Relaxed structures: R-3m Y2C(0001) on Fm-3m CoSi2(111)

13 cells of Y2C(0001) on 12 of CoSi2(111), with [7-5-20] along [1-21]; the film is strained by −0.1% and −0.1% in the plane and +0.3% along its normal. The learned potential PET-MAD placed the film on the substrate, for up to three pairs of terminations. DFT then relaxed up to 6 Å on each side of the interface, with the rest of the substrate held and the rest of the film rigid, and the same atoms of each slab alone.

The interface (26 C, 48 Co, 96 Si and 52 Y atoms), relaxed in r2SCAN+rVV10:
222
Lattice="0 13.0017 0 -11.2598 -6.5009 0 0 0 35.84" pbc="T T F"
Si -7.512 -4.333 7.125
Si -9.389 -1.082 7.125
Si -5.635 -1.083 7.125
Si -1.882 -1.083 7.125
Si -7.512 2.168 7.125
Si -3.759 2.168 7.125
Si -0.005 2.168 7.125
Si -9.389 5.418 7.125
Si -5.635 5.418 7.125
Si -1.882 5.418 7.125
Si -3.759 8.669 7.125
Si -0.005 8.669 7.125
Co -9.387 -3.252 7.742
Co -5.634 -3.252 7.742
Co -7.511 -0.002 7.742
Co -3.757 -0.002 7.742
Co -0.004 -0.002 7.742
Co -9.387 3.248 7.742
Co -5.634 3.248 7.742
Co -1.881 3.248 7.742
Co -7.511 6.499 7.742
Co -3.757 6.499 7.742
Co -0.004 6.499 7.742
Co -1.881 9.749 7.742
Si -9.387 -5.418 8.519
Si -7.51 -2.167 8.519
Si -3.757 -2.167 8.519
Si -9.387 1.083 8.519
Si -5.634 1.083 8.519
Si -1.88 1.083 8.519
Si -7.51 4.333 8.519
Si -3.757 4.333 8.519
Si -0.004 4.333 8.519
Si -5.634 7.584 8.519
Si -1.88 7.584 8.519
Si -0.004 10.834 8.519
Si -9.386 -3.249 10.042
Si -5.633 -3.249 10.042
Si -7.509 0.001 10.042
Si -3.756 0.002 10.042
Si -0.003 0.002 10.042
Si -9.386 3.252 10.042
Si -5.633 3.252 10.042
Si -1.879 3.252 10.042
Si -7.509 6.502 10.042
Si -3.756 6.502 10.042
Si -0.003 6.502 10.042
Si -1.879 9.753 10.042
Co -9.39 -5.417 10.815
Co -7.513 -2.167 10.815
Co -3.76 -2.167 10.815
Co -9.39 1.084 10.815
Co -5.636 1.084 10.815
Co -1.883 1.084 10.815
Co -7.513 4.334 10.815
Co -3.76 4.334 10.815
Co -0.007 4.334 10.815
Co -5.636 7.585 10.815
Co -1.883 7.585 10.815
Co -0.007 10.835 10.815
Si -7.51 -4.333 11.582
Si -9.387 -1.083 11.582
Si -5.633 -1.083 11.582
Si -1.88 -1.083 11.582
Si -7.51 2.168 11.582
Si -3.757 2.168 11.582
Si -0.004 2.168 11.582
Si -9.387 5.418 11.582
Si -5.633 5.418 11.582
Si -1.88 5.418 11.582
Si -3.757 8.669 11.582
Si -0.004 8.669 11.582
Si -9.419 -5.412 13.11
Si -7.526 -2.163 13.104
Si -3.777 -2.155 13.105
Si -9.393 1.08 13.121
Si -5.644 1.114 13.111
Si -1.908 1.097 13.117
Si -0.012 4.327 13.116
Si -7.521 4.359 13.116
Si -3.763 4.355 13.113
Si -5.647 7.593 13.1
Si -1.89 7.578 13.112
Si -0.039 10.838 13.119
Co -7.534 -4.334 13.855
Co -9.388 -1.095 13.891
Co -5.651 -1.058 13.857
Co -1.922 -1.072 13.888
Co -7.518 2.193 13.879
Co -3.773 2.195 13.901
Co -0.027 2.166 13.902
Co -9.426 5.427 13.873
Co -5.64 5.443 13.884
Co -1.881 5.418 13.894
Co -3.766 8.672 13.852
Co -0.019 8.658 13.874
Si -5.649 -3.241 14.561
Si -11.256 -0.022 14.649
Si -7.515 0.013 14.629
Si -9.409 3.259 14.628
Si -7.534 6.513 14.621
Si -3.755 6.514 14.644
Si -1.905 9.752 14.624
Si -9.4 -3.265 14.653
Si -3.787 0.026 14.654
Si -0.054 0.003 14.655
Si -5.637 3.293 14.655
Si -1.889 3.258 14.673
Si -5.652 -1.083 16.119
Si -7.489 2.208 16.128
Si -9.451 5.44 16.125
Si -0.025 8.631 16.123
Si -7.508 8.663 16.116
Si -3.787 8.68 16.112
Si -9.351 -1.159 16.162
Si -1.988 -1.08 16.16
Si -3.766 2.217 16.178
Si -0.034 2.151 16.178
Si -1.866 5.407 16.166
Si -5.61 5.507 16.156
Co -5.649 -3.245 16.82
Co -7.552 6.529 16.941
Co -1.926 9.717 16.95
Co -9.345 -3.319 16.997
Co -11.2 -0.044 16.997
Co -7.484 0.02 16.966
Co -3.85 0.016 17
Co -0.106 -0.047 16.997
Co -9.417 3.254 16.989
Co -1.88 3.264 17.013
Co -5.648 3.365 17.002
Co -3.737 6.573 16.981
Si -9.33 1.078 17.34
Si -7.576 4.415 17.371
Si -0.093 10.769 17.38
Si -5.649 1.223 17.503
Si -9.493 7.517 17.531
Si -1.81 7.529 17.493
Si -11.186 -2.251 17.608
Si -7.431 -2.171 17.573
Si -1.99 1.087 17.609
Si -3.723 4.444 17.608
Si -5.683 7.659 17.597
Si -3.829 10.788 17.573
Y -0.236 1.867 19.712
Y -3.787 2.564 19.723
Y -1.413 5.314 19.739
Y -9.125 -2.193 19.887
Y -2.84 -0.728 19.854
Y -4.697 6.173 19.892
Y -7.994 7.263 19.945
Y -5.553 9.742 19.945
Y -6.483 0.098 19.953
Y -9.997 1.294 20.027
Y -7.217 3.591 20.005
Y -10.588 4.861 19.983
Y -2.126 8.886 19.965
C -4.374 0.661 21.244
C -1.809 3.253 21.189
C -9.534 -4.193 21.256
C -10.51 -0.676 21.303
C -0.828 -0.246 21.275
C -7.885 1.688 21.309
C -5.298 4.178 21.306
C -8.643 5.249 21.31
C -2.73 6.787 21.261
C -0.065 9.313 21.311
C -3.515 10.247 21.34
C -6.989 -1.76 21.352
C -6.119 7.758 21.361
Y -11.094 -2.729 22.492
Y -2.321 1.27 22.477
Y -3.238 4.692 22.5
Y -7.582 -3.735 22.622
Y -4.938 -1.259 22.612
Y -8.488 -0.283 22.637
Y -5.779 2.167 22.584
Y -6.649 5.714 22.635
Y -10.123 6.826 22.573
Y -0.717 7.251 22.595
Y -4.108 8.242 22.624
Y -1.475 10.822 22.618
Y -9.28 3.256 22.654
Y -9.569 -4.285 25.999
Y -6.97 -1.785 25.999
Y -10.435 -0.785 25.999
Y -0.907 -0.285 25.999
Y -4.372 0.716 25.999
Y -7.837 1.716 25.999
Y -1.774 3.216 25.999
Y -5.238 4.216 25.999
Y -8.703 5.216 25.999
Y -2.64 6.716 25.999
Y -6.104 7.716 25.999
Y -0.041 9.217 25.999
Y -3.506 10.217 25.999
C -7.553 -3.784 27.385
C -11.017 -2.784 27.385
C -4.954 -1.284 27.385
C -8.419 -0.283 27.385
C -2.356 1.217 27.385
C -5.82 2.217 27.385
C -9.285 3.217 27.385
C -3.222 4.717 27.385
C -6.686 5.717 27.385
C -10.151 6.717 27.385
C -0.624 7.217 27.385
C -4.088 8.218 27.385
C -1.49 10.718 27.385
Y -8.994 -2.286 28.68
Y -2.931 -0.785 28.68
Y -6.396 0.215 28.68
Y -9.86 1.215 28.68
Y -0.333 1.715 28.68
Y -3.797 2.715 28.68
Y -7.262 3.715 28.68
Y -10.726 4.715 28.68
Y -1.199 5.215 28.68
Y -4.663 6.215 28.68
Y -8.128 7.216 28.68
Y -2.065 8.716 28.68
Y -5.529 9.716 28.68

The strained slab of R-3m Y2C(0001) alone (26 C and 52 Y atoms), relaxed in r2SCAN+rVV10:
78
Lattice="0 13.0017 0 -11.2598 -6.5009 0 0 0 22.4" pbc="T T F"
Y -8.994 -2.268 6.905
Y -2.931 -0.768 6.905
Y -6.396 0.232 6.905
Y -9.86 1.232 6.905
Y -0.333 1.732 6.905
Y -3.797 2.732 6.905
Y -7.262 3.732 6.905
Y -10.726 4.732 6.905
Y -1.199 5.233 6.905
Y -4.663 6.233 6.905
Y -8.128 7.233 6.905
Y -2.065 8.733 6.905
Y -5.529 9.733 6.905
C -9.574 -4.266 8.12
C -6.976 -1.765 8.12
C -10.44 -0.765 8.12
C -0.913 -0.265 8.12
C -4.377 0.735 8.12
C -7.842 1.735 8.12
C -1.779 3.236 8.12
C -5.243 4.236 8.12
C -8.708 5.236 8.12
C -2.645 6.736 8.12
C -6.109 7.736 8.12
C -0.046 9.236 8.12
C -3.511 10.236 8.12
Y -7.55 -3.769 9.576
Y -11.014 -2.769 9.576
Y -4.951 -1.269 9.576
Y -8.416 -0.269 9.576
Y -2.353 1.231 9.576
Y -5.817 2.231 9.576
Y -9.282 3.232 9.576
Y -3.219 4.732 9.576
Y -6.684 5.732 9.576
Y -10.148 6.732 9.576
Y -0.621 7.232 9.576
Y -4.085 8.232 9.576
Y -1.487 10.732 9.576
Y -9.542 -4.29 12.89
Y -6.943 -1.79 12.89
Y -10.408 -0.79 12.89
Y -0.88 -0.289 12.89
Y -4.345 0.711 12.89
Y -7.809 1.711 12.89
Y -1.746 3.211 12.89
Y -5.211 4.211 12.89
Y -8.676 5.211 12.89
Y -2.613 6.712 12.89
Y -6.077 7.712 12.89
Y -0.014 9.212 12.89
Y -3.479 10.212 12.89
C -7.526 -3.789 14.276
C -10.99 -2.789 14.276
C -4.927 -1.289 14.276
C -8.392 -0.288 14.276
C -2.329 1.212 14.276
C -5.793 2.212 14.276
C -9.258 3.212 14.276
C -3.195 4.712 14.276
C -6.659 5.712 14.276
C -10.124 6.712 14.276
C -0.596 7.213 14.276
C -4.061 8.213 14.276
C -1.462 10.713 14.276
Y -8.967 -2.291 15.57
Y -2.904 -0.79 15.57
Y -6.369 0.21 15.57
Y -9.833 1.21 15.57
Y -0.306 1.71 15.57
Y -3.77 2.71 15.57
Y -7.235 3.71 15.57
Y -10.699 4.71 15.57
Y -1.172 5.21 15.57
Y -4.636 6.21 15.57
Y -8.101 7.211 15.57
Y -2.038 8.711 15.57
Y -5.502 9.711 15.57
